Relaxed structures: Im-3m Li(100) on I4/m Hf5Te4(110)

10 cells of Li(100) on 4 of Hf5Te4(110), with [02-1] along [001]; the film is strained by −2.8% and −2.9% in the plane and +5.9% along its normal. The learned potential PET-MAD placed the film on the substrate, for up to three pairs of terminations. DFT then relaxed up to 6 Å on each side of the interface, with the rest of the substrate held and the rest of the film rigid, and the same atoms of each slab alone.

The interface (Hf40Li70Te32), relaxed in r2SCAN+rVV10:
142
Lattice="-7.5469 0 0 0 -15.0812 0 0 0 38.4" pbc="T T F"
Te -5.662 -9.242 6.591
Te -1.888 -9.242 6.591
Te -3.775 -1.701 6.591
Te -0.001 -1.701 6.591
Hf -5.664 -14.652 7.01
Hf -1.891 -14.652 7.01
Hf -3.777 -7.111 7.01
Hf -0.004 -7.111 7.01
Te -3.774 -12.519 7.31
Te -0.001 -12.519 7.31
Te -5.661 -4.979 7.31
Te -1.887 -4.979 7.31
Hf -3.774 -9.988 8.694
Hf 0 -9.988 8.694
Hf -5.66 -2.447 8.694
Hf -1.887 -2.447 8.694
Hf -5.664 -7.547 9.202
Hf -1.891 -7.547 9.202
Hf -3.777 -0.007 9.202
Hf -0.004 -0.007 9.202
Hf -5.66 -12.655 9.561
Hf -1.887 -12.655 9.561
Hf -3.773 -5.115 9.561
Hf 0 -5.115 9.561
Te -5.66 -10.077 10.914
Te -1.887 -10.077 10.914
Te -3.773 -2.537 10.914
Te 0 -2.537 10.914
Hf -3.773 -7.977 11.58
Hf 0 -7.977 11.58
Hf -5.66 -0.436 11.58
Hf -1.887 -0.436 11.58
Te -3.774 -13.32 11.689
Te 0 -13.32 11.689
Te -5.66 -5.779 11.689
Te -1.887 -5.779 11.689
Te -3.773 -9.302 14.156
Te 0 -9.302 14.156
Te -5.66 -1.761 14.156
Te -1.887 -1.761 14.156
Hf -3.773 -14.645 14.265
Hf 0 -14.645 14.265
Hf -5.66 -7.104 14.265
Hf -1.887 -7.104 14.265
Te -7.536 -5.014 14.894
Te -1.868 -12.554 14.971
Te -3.801 -5.009 14.967
Te -5.651 -12.568 15.068
Hf -7.442 -2.48 16.237
Hf -3.851 -2.441 16.249
Hf -5.754 -9.965 16.279
Hf -1.839 -9.979 16.303
Hf -1.839 -0.034 16.636
Hf -3.8 -7.54 16.651
Hf -0.013 -7.538 16.708
Hf -5.663 -0.021 16.728
Hf -1.85 -5.158 17.094
Hf -5.73 -5.065 17.172
Hf -3.643 -12.743 17.25
Hf -0.07 -12.601 17.268
Te -1.84 -2.628 18.299
Te -3.836 -10.185 18.426
Te -5.648 -2.441 18.549
Te -0.037 -9.91 18.6
Hf -5.418 -7.886 18.992
Hf -3.445 -0.415 18.995
Hf -0.22 -0.437 19.011
Hf -2.248 -7.944 19.051
Te -5.631 -13.532 19.317
Te -0.093 -5.95 19.336
Te -3.76 -5.501 19.279
Te -1.784 -13.115 19.649
Li -5.898 -4.441 20.682
Li -6.9 -11.623 20.761
Li -2.201 -10.617 20.813
Li -2.651 -3.017 20.89
Li -0.088 -8.374 21.061
Li -5.435 -1.465 21.111
Li -3.892 -13.432 21.377
Li -4.741 -9.439 21.407
Li -1.553 -0.067 21.547
Li -3.7 -6.74 21.563
Li -1.058 -5.677 22.181
Li -6.348 -14.301 22.357
Li -0.129 -2.41 22.528
Li -1.506 -12.615 22.793
Li -2.428 -8.711 22.88
Li -5.965 -7.116 22.935
Li -3.406 -1.09 22.994
Li -4.432 -4.03 23.098
Li -4.553 -11.512 23.304
Li -7.286 -10.093 23.299
Li -0.782 -0.175 24.549
Li -3.709 -13.872 24.613
Li -3.494 -6.339 24.628
Li -6.801 -4.731 24.561
Li -2.076 -3.295 24.603
Li -5.561 -1.627 24.609
Li -6.777 -12.504 24.74
Li -5.003 -9.117 24.748
Li -2.208 -10.76 24.844
Li -0.653 -7.674 24.771
Li -5.964 -14.546 26.56
Li -1.436 -13.038 26.56
Li -4.455 -11.53 26.56
Li -7.473 -10.022 26.56
Li -2.945 -8.514 26.56
Li -5.964 -7.006 26.56
Li -1.436 -5.497 26.56
Li -4.455 -3.989 26.56
Li -7.473 -2.481 26.56
Li -2.945 -0.973 26.56
Li -3.702 -13.79 28.346
Li -6.721 -12.282 28.346
Li -2.192 -10.774 28.346
Li -5.211 -9.266 28.346
Li -0.683 -7.758 28.346
Li -3.702 -6.25 28.346
Li -6.721 -4.742 28.346
Li -2.192 -3.233 28.346
Li -5.211 -1.725 28.346
Li -0.683 -0.217 28.346
Li -5.965 -14.541 30.15
Li -1.437 -13.033 30.15
Li -4.456 -11.525 30.15
Li -7.475 -10.017 30.15
Li -2.947 -8.509 30.15
Li -5.965 -7 30.15
Li -1.437 -5.492 30.15
Li -4.456 -3.984 30.15
Li -7.475 -2.476 30.15
Li -2.947 -0.968 30.15
Li -3.703 -13.786 32.09
Li -6.722 -12.278 32.09
Li -2.194 -10.77 32.09
Li -5.213 -9.262 32.09
Li -0.684 -7.754 32.09
Li -3.703 -6.246 32.09
Li -6.722 -4.738 32.09
Li -2.194 -3.229 32.09
Li -5.213 -1.721 32.09
Li -0.684 -0.213 32.09

The strained slab of Im-3m Li(100) alone (Li70), relaxed in r2SCAN+rVV10:
70
Lattice="-7.5469 0 0 0 -15.0812 0 0 0 25.6" pbc="T T F"
Li -3.691 -13.884 7.208
Li -6.71 -12.372 7.18
Li -2.186 -10.864 7.184
Li -5.205 -9.353 7.184
Li -0.675 -7.844 7.184
Li -3.695 -6.338 7.185
Li -6.709 -4.827 7.188
Li -2.184 -3.322 7.185
Li -5.198 -1.812 7.197
Li -0.673 -0.308 7.193
Li -5.954 -14.624 9.159
Li -1.42 -13.121 9.165
Li -4.449 -11.611 9.158
Li -7.47 -10.111 9.158
Li -2.936 -8.599 9.153
Li -5.958 -7.094 9.159
Li -1.429 -5.583 9.156
Li -4.441 -4.08 9.163
Li -7.467 -2.571 9.162
Li -2.93 -1.069 9.167
Li -3.691 -13.881 10.988
Li -6.705 -12.37 10.995
Li -2.188 -10.861 10.993
Li -5.2 -9.354 10.991
Li -0.674 -7.85 10.991
Li -3.691 -6.345 10.993
Li -6.709 -4.834 10.992
Li -2.179 -3.326 11
Li -5.204 -1.813 10.991
Li -0.67 -0.307 10.995
Li -5.955 -14.637 12.795
Li -1.427 -13.129 12.795
Li -4.445 -11.621 12.795
Li -7.464 -10.113 12.795
Li -2.936 -8.604 12.795
Li -5.955 -7.096 12.795
Li -1.427 -5.588 12.795
Li -4.445 -4.08 12.795
Li -7.464 -2.572 12.795
Li -2.936 -1.064 12.795
Li -3.692 -13.881 14.581
Li -6.711 -12.373 14.581
Li -2.183 -10.865 14.581
Li -5.202 -9.357 14.581
Li -0.674 -7.848 14.581
Li -3.692 -6.34 14.581
Li -6.711 -4.832 14.581
Li -2.183 -3.324 14.581
Li -5.202 -1.816 14.581
Li -0.674 -0.308 14.581
Li -5.956 -14.632 16.385
Li -1.428 -13.124 16.385
Li -4.447 -11.616 16.385
Li -7.466 -10.107 16.385
Li -2.938 -8.599 16.385
Li -5.956 -7.091 16.385
Li -1.428 -5.583 16.385
Li -4.447 -4.075 16.385
Li -7.466 -2.567 16.385
Li -2.938 -1.059 16.385
Li -3.694 -13.877 18.325
Li -6.713 -12.369 18.325
Li -2.185 -10.861 18.325
Li -5.203 -9.353 18.325
Li -0.675 -7.845 18.325
Li -3.694 -6.336 18.325
Li -6.713 -4.828 18.325
Li -2.185 -3.32 18.325
Li -5.203 -1.812 18.325
Li -0.675 -0.304 18.325
